Relaxed structures from a DFT study of Ar on Co's site at the basal ⟨a⟩ edge dislocation in Co (P63/mmc)

They can include metastable forms and reference structures, such as a clean host or a free molecule. Learned potentials proposed many of the starting structures, and made any amorphous part.

The defect in the perfect supercell (ArCo255, net moment 421.4 μB), relaxed in RPBE with the first 22 atoms held:
256
Lattice="20.1267 0 0 10.0633 16.312 0 0 0 8.7151" pbc="T T T"
Co 8.805 6.117 0.726
Co 11.321 6.117 0.726
Co 18.869 10.195 0.726
Co 21.385 10.195 0.726
Co 10.063 0 1.453
Co 10.063 4.078 1.453
Co 20.127 12.234 1.453
Co 10.063 2.039 2.905
Co 10.063 6.117 2.905
Co 20.127 10.195 2.905
Co 20.126 14.273 2.905
Co 8.805 6.117 5.084
Co 11.321 6.117 5.084
Co 18.869 10.195 5.084
Co 21.385 10.195 5.084
Co 10.063 0 5.81
Co 10.063 4.078 5.81
Co 20.127 12.234 5.81
Co 10.063 2.039 7.263
Co 10.063 6.117 7.263
Co 20.127 10.195 7.263
Co 20.126 14.273 7.263
Co 6.305 2.043 0.725
Co 8.811 2.041 0.725
Co 11.316 2.041 0.726
Co 13.822 2.043 0.726
Co 3.805 2.054 0.726
Co 16.322 2.054 0.726
Co 18.803 2.158 0.7
Co 21.449 2.157 0.701
Co 3.779 6.126 0.726
Co 6.293 6.118 0.726
Co 13.834 6.119 0.726
Co 16.348 6.127 0.726
Co 18.865 6.131 0.729
Co 21.389 6.131 0.729
Co 6.285 10.185 0.726
Co 8.801 10.181 0.73
Co 11.326 10.181 0.73
Co 13.843 10.186 0.726
Co 16.356 10.194 0.726
Co 23.898 10.194 0.726
Co 8.741 14.153 0.702
Co 11.387 14.155 0.701
Co 13.869 14.259 0.726
Co 16.369 14.269 0.726
Co 18.875 14.271 0.725
Co 21.38 14.271 0.725
Co 23.886 14.269 0.725
Co 26.386 14.258 0.726
Co 2.653 0 1.444
Co 17.473 -0.001 1.444
Ar 0.003 0 1.47
Co 5.068 0 1.452
Co 7.565 0 1.452
Co 12.56 0 1.453
Co 15.057 0 1.452
Co 2.532 4.099 1.461
Co 5.042 4.086 1.454
Co 7.551 4.08 1.453
Co 12.573 4.08 1.452
Co 15.081 4.086 1.453
Co 17.591 4.098 1.462
Co 20.125 4.104 1.455
Co 5.03 8.156 1.454
Co 7.545 8.151 1.454
Co 10.062 8.151 1.453
Co 12.579 8.151 1.454
Co 15.094 8.156 1.455
Co 17.608 8.161 1.454
Co 20.126 8.16 1.453
Co 22.642 8.16 1.453
Co 10.062 12.207 1.456
Co 12.595 12.213 1.462
Co 15.106 12.225 1.454
Co 17.615 12.232 1.453
Co 22.636 12.232 1.452
Co 25.145 12.225 1.453
Co 27.655 12.213 1.461
Co 2.514 2.029 2.906
Co 5.039 2.044 2.905
Co 7.554 2.04 2.904
Co 12.573 2.041 2.905
Co 15.088 2.044 2.905
Co 17.614 2.028 2.906
Co 5.033 6.118 2.906
Co 7.549 6.114 2.906
Co 12.579 6.114 2.906
Co 15.094 6.118 2.906
Co 17.608 6.135 2.91
Co 20.127 6.13 2.913
Co 22.645 6.135 2.909
Co 7.545 10.177 2.91
Co 10.064 10.181 2.914
Co 12.582 10.177 2.91
Co 15.097 10.195 2.906
Co 17.612 10.198 2.906
Co 22.642 10.197 2.906
Co 25.157 10.194 2.906
Co 12.577 14.283 2.906
Co 15.103 14.268 2.904
Co 17.618 14.272 2.904
Co 22.637 14.272 2.905
Co 25.152 14.268 2.904
Co 27.678 14.283 2.906
Co 20.127 2.156 2.985
Co 10.063 14.155 2.985
Co 3.81 0 3.639
Co 6.306 0 3.631
Co 8.81 0 3.633
Co 11.315 0 3.632
Co 13.819 0 3.631
Co 16.315 0 3.639
Co 3.778 4.083 3.631
Co 6.292 4.078 3.632
Co 8.806 4.078 3.632
Co 11.318 4.078 3.631
Co 13.832 4.078 3.631
Co 16.346 4.083 3.632
Co 18.854 4.098 3.643
Co 21.396 4.098 3.643
Co 6.287 8.15 3.632
Co 8.803 8.15 3.632
Co 11.321 8.15 3.632
Co 13.837 8.15 3.632
Co 16.35 8.161 3.633
Co 18.867 8.161 3.632
Co 21.384 8.161 3.632
Co 23.901 8.161 3.632
Co 8.791 12.214 3.643
Co 11.333 12.213 3.643
Co 13.841 12.229 3.631
Co 16.356 12.234 3.631
Co 18.87 12.233 3.632
Co 21.382 12.234 3.631
Co 23.895 12.233 3.631
Co 26.41 12.229 3.631
Co 1.32 0 3.747
Co 18.804 -0.001 3.746
Co 3.783 2.046 5.08
Co 6.298 2.04 5.082
Co 8.809 2.04 5.083
Co 11.318 2.04 5.083
Co 13.83 2.039 5.082
Co 16.345 2.045 5.08
Co 18.861 2.055 5.118
Co 21.392 2.057 5.117
Co 3.777 6.122 5.084
Co 6.292 6.116 5.084
Co 13.836 6.115 5.084
Co 16.35 6.122 5.085
Co 18.868 6.128 5.093
Co 21.385 6.128 5.092
Co 6.287 10.19 5.084
Co 8.806 10.184 5.093
Co 11.322 10.184 5.093
Co 13.841 10.19 5.084
Co 16.355 10.197 5.084
Co 23.899 10.196 5.084
Co 8.799 14.256 5.118
Co 11.33 14.256 5.117
Co 13.847 14.267 5.08
Co 16.362 14.273 5.082
Co 18.873 14.272 5.083
Co 21.382 14.272 5.083
Co 23.894 14.273 5.082
Co 26.408 14.266 5.08
Co -0.001 0 5.822
Co 2.546 0 5.818
Co 5.051 0 5.81
Co 7.557 0 5.81
Co 12.568 0 5.809
Co 15.074 -0.001 5.809
Co 17.579 -0.001 5.817
Co 2.524 4.094 5.812
Co 5.036 4.08 5.809
Co 7.549 4.078 5.81
Co 12.575 4.078 5.809
Co 15.088 4.08 5.809
Co 17.599 4.093 5.812
Co 20.125 4.093 5.816
Co 10.062 8.149 5.809
Co 5.031 8.156 5.81
Co 7.544 8.151 5.81
Co 12.58 8.15 5.81
Co 15.094 8.156 5.811
Co 17.608 8.161 5.81
Co 20.125 8.163 5.809
Co 22.643 8.161 5.81
Co 7.537 12.218 5.812
Co 10.062 12.219 5.816
Co 12.588 12.218 5.812
Co 15.099 12.232 5.809
Co 17.613 12.234 5.809
Co 22.639 12.233 5.809
Co 25.152 12.231 5.809
Co 5.047 2.045 7.26
Co 7.556 2.041 7.261
Co 12.571 2.041 7.261
Co 15.079 2.045 7.261
Co 20.127 2.032 7.29
Co 2.543 2.055 7.259
Co 17.583 2.055 7.26
Co 5.035 6.119 7.261
Co 7.549 6.115 7.262
Co 12.578 6.115 7.262
Co 15.091 6.118 7.262
Co 17.605 6.129 7.265
Co 20.127 6.137 7.268
Co 22.648 6.129 7.265
Co 7.542 10.183 7.265
Co 10.064 10.175 7.268
Co 12.585 10.183 7.265
Co 15.099 10.194 7.261
Co 17.613 10.197 7.263
Co 22.641 10.197 7.262
Co 25.155 10.193 7.261
Co 10.064 14.279 7.291
Co 12.607 14.257 7.259
Co 15.111 14.267 7.26
Co 17.619 14.271 7.261
Co 22.635 14.271 7.261
Co 25.143 14.267 7.26
Co 27.648 14.256 7.26
Co 1.341 0.001 7.906
Co 18.784 0 7.907
Co 3.816 0 7.985
Co 6.309 0 7.987
Co 8.811 0 7.989
Co 11.313 0 7.988
Co 13.815 0 7.987
Co 16.308 -0.001 7.984
Co 3.781 4.09 7.99
Co 6.293 4.081 7.988
Co 8.806 4.079 7.989
Co 11.318 4.079 7.988
Co 13.83 4.081 7.988
Co 16.343 4.09 7.99
Co 18.863 4.1 7.979
Co 21.388 4.1 7.978
Co 6.287 8.152 7.989
Co 8.803 8.15 7.988
Co 11.321 8.15 7.988
Co 13.837 8.152 7.989
Co 16.35 8.159 7.989
Co 18.866 8.161 7.988
Co 21.384 8.161 7.988
Co 23.9 8.159 7.989
Co 8.8 12.211 7.978
Co 11.324 12.212 7.978
Co 13.844 12.221 7.99
Co 16.357 12.231 7.989
Co 18.87 12.233 7.989
Co 21.381 12.233 7.988
Co 23.893 12.231 7.988
Co 26.406 12.221 7.99
